Relaxed point defects in ThNb2O7 (Cmcm)

Each is one defect in a periodic cell, named by the atoms that it adds and removes. Nearby atoms may have rearranged, and its site needn't be the most stable one. Unless it was free, the lattice is the bulk crystal's, which may come from another functional.

One O vacancy (Nb16O55Th8), relaxed in r2SCAN:
79
Lattice="-7.6906 0 6.5049 -7.6906 0 -6.5049 -21.1491 -10.753 0" pbc="T T T"
O -17.229 -5.325 -4.95
Nb -13.47 -3.347 -4.875
O -9.639 -1.083 -4.886
O -11.535 -2.926 -4.774
Nb -7.679 -0.709 -4.837
O -28.809 -9.665 -4.688
Th -21.147 -7.64 -4.733
O -25.004 -9.649 -3.689
O -19.119 -7.477 -3.547
O -23.178 -7.447 -3.539
O -17.182 -3.333 -2.943
O -13.552 -3.211 -2.923
O -11.528 -1.08 -2.857
O -7.698 -0.899 -2.832
O -21.15 -7.924 -1.821
O -30.754 -9.721 -1.682
O -26.932 -9.722 -1.686
Th -19.225 -3.088 -1.731
Th -11.527 -3.09 -1.709
Nb -32.681 -10.279 -1.641
Nb -24.99 -10.274 -1.639
O -23.067 -9.744 -1.628
Nb -26.904 -7.272 -1.609
Nb -23.061 -7.275 -1.601
Nb -19.234 -7.269 -1.611
O -19.314 -5.48 -1.605
O -15.304 -5.428 -1.557
Nb -28.845 -10.202 -1.489
O -23.004 -5.482 -1.522
Th -15.372 -3.036 -1.481
O -24.983 -7.763 -1.43
O -17.307 -7.718 -1.421
O -11.527 -1.122 -0.43
O -7.695 -1.073 -0.409
O -3.851 -1.119 -0.443
O -15.365 -0.755 -0.355
O -13.38 -3.272 -0.302
O -9.66 -3.283 -0.318
O -21.092 -3.238 -0.322
O -17.372 -3.239 -0.327
O -22.879 -7.589 0.325
O -27.045 -7.506 0.306
O -19.42 -7.547 0.316
O -15.247 -7.504 0.309
O -32.677 -9.703 0.371
O -28.848 -9.667 0.414
O -25.009 -9.713 0.377
Th -24.983 -7.713 1.504
Th -17.315 -7.703 1.496
O -17.368 -5.31 1.537
O -15.384 -2.977 1.457
O -7.707 -2.849 1.509
O -21.196 -5.155 1.646
Nb -17.332 -3.521 1.604
Nb -13.42 -3.507 1.625
Nb -9.594 -3.539 1.628
O -13.407 -1.125 1.627
O -9.624 -1.002 1.611
O -5.769 -1.036 1.619
Nb -7.715 -0.565 1.585
Nb -11.539 -0.505 1.618
Nb -3.822 -0.518 1.618
O -13.442 -5.3 1.673
O -11.503 -3.031 1.757
Th -21.15 -7.397 1.861
O -28.829 -9.729 2.756
O -24.98 -9.658 2.821
O -23.202 -7.399 2.969
O -19.096 -7.429 2.951
O -17.204 -3.307 3.537
O -13.559 -3.235 3.549
O -11.504 -1.077 3.636
O -7.718 -1.111 3.669
O -21.154 -7.893 4.609
Nb -28.837 -10.22 4.683
O -26.912 -9.739 4.875
Nb -23.083 -7.22 4.906
O -19.297 -5.483 4.885
Th -15.378 -3.097 4.952
